Relaxed structures: P21/m Ta2Se3(10-1) on Fm-3m Ca(111)

2 cells of Ta2Se3(10-1) on 5 of Ca(111), with [010] along [1-21]; the film is strained by −0.4% and −0.9% in the plane and +0.8% along its normal. The learned potential PET-MAD placed the film on the substrate, for up to three pairs of terminations. DFT then relaxed up to 6 Å on each side of the interface, with the rest of the substrate held and the rest of the film rigid, and the same atoms of each slab alone.

The interface (20 Ca, 24 Se and 16 Ta atoms), relaxed in r2SCAN+rVV10:
60
Lattice="0 6.8034 0 -9.8199 -3.4017 0 0 0 34.56" pbc="T T F"
Ca -7.857 0.012 6.619
Ca -3.929 0.012 6.619
Ca -0.001 0.012 6.619
Ca -5.893 3.413 6.619
Ca -1.965 3.413 6.619
Ca -7.854 -2.265 9.761
Ca -9.818 1.136 9.761
Ca -5.89 1.136 9.761
Ca -1.962 1.136 9.761
Ca -3.926 4.538 9.761
Ca -9.75 -1.168 12.946
Ca -3.955 2.232 12.862
Ca -1.924 5.708 12.912
Ca -5.865 -1.162 12.953
Ca -7.86 2.232 12.996
Ca -2.057 3.322 15.815
Ca -3.9 0.004 16.118
Ca -5.763 3.384 16.114
Ca -7.699 0.042 16.248
Ca -9.815 3.312 16.304
Se -8.715 -1.653 18.251
Se -2.014 0.074 18.421
Se -8.566 1.762 18.434
Se -5.637 0.052 18.631
Se -1.917 3.49 18.559
Se -5.732 3.505 18.896
Ta -3.855 1.812 19.242
Ta -3.818 5.144 19.27
Ta -0.657 1.736 20.124
Ta -0.663 5.243 20.133
Ta -8.02 -0.108 20.21
Ta -8.06 3.614 20.246
Ta -4.874 0.072 21.244
Ta -4.832 3.469 21.334
Se -2.973 1.752 21.645
Se -2.974 5.192 21.672
Se -0.075 3.48 21.895
Se -0.081 0.077 21.967
Se -6.827 1.767 21.967
Se -6.802 -1.635 22.052
Se -4.684 0.068 24.382
Se -4.684 3.47 24.382
Se -1.622 1.768 24.493
Se -1.622 5.17 24.493
Se -8.569 0.067 24.7
Se -8.569 3.469 24.7
Ta -6.654 -1.635 25.031
Ta -6.654 1.767 25.031
Ta -3.507 1.769 26.177
Ta -3.507 5.17 26.177
Ta -1.044 0.067 26.287
Ta -1.044 3.468 26.287
Ta -7.697 0.073 27.054
Ta -7.697 3.475 27.054
Se -5.867 -1.63 27.577
Se -5.867 1.771 27.577
Se -9.534 -1.632 27.893
Se -9.534 1.77 27.893
Se -2.917 0.072 28.012
Se -2.917 3.473 28.012

The strained slab of P21/m Ta2Se3(10-1) alone (24 Se and 16 Ta atoms), relaxed in r2SCAN+rVV10:
40
Lattice="0 6.8034 0 -9.8199 -3.4017 0 0 0 23.04" pbc="T T F"
Se -8.714 -1.648 6.621
Se -2.021 0.065 6.732
Se -1.998 3.462 6.779
Se -8.619 1.751 6.86
Se -5.669 0.042 7.182
Se -5.678 3.479 7.194
Ta -3.838 1.766 7.68
Ta -3.801 5.159 7.684
Ta -0.689 1.698 8.405
Ta -0.748 5.261 8.433
Ta -7.985 -0.169 8.568
Ta -8.036 3.638 8.575
Ta -4.88 0.053 9.702
Ta -4.863 3.454 9.706
Se -2.974 1.751 10.047
Se -2.977 5.164 10.066
Se -0.104 3.472 10.158
Se -0.094 0.068 10.261
Se -6.811 -1.651 10.443
Se -6.834 1.752 10.362
Se -4.711 0.056 12.731
Se -4.711 3.458 12.731
Se -1.649 1.756 12.842
Se -1.649 5.158 12.842
Se -8.596 0.055 13.049
Se -8.596 3.457 13.049
Ta -6.681 -1.647 13.38
Ta -6.681 1.754 13.38
Ta -3.534 1.756 14.526
Ta -3.534 5.158 14.526
Ta -1.071 0.054 14.636
Ta -1.071 3.456 14.636
Ta -7.724 0.061 15.403
Ta -7.724 3.462 15.403
Se -5.894 -1.643 15.926
Se -5.894 1.759 15.926
Se -9.561 -1.644 16.242
Se -9.561 1.758 16.242
Se -2.944 0.059 16.361
Se -2.944 3.461 16.361
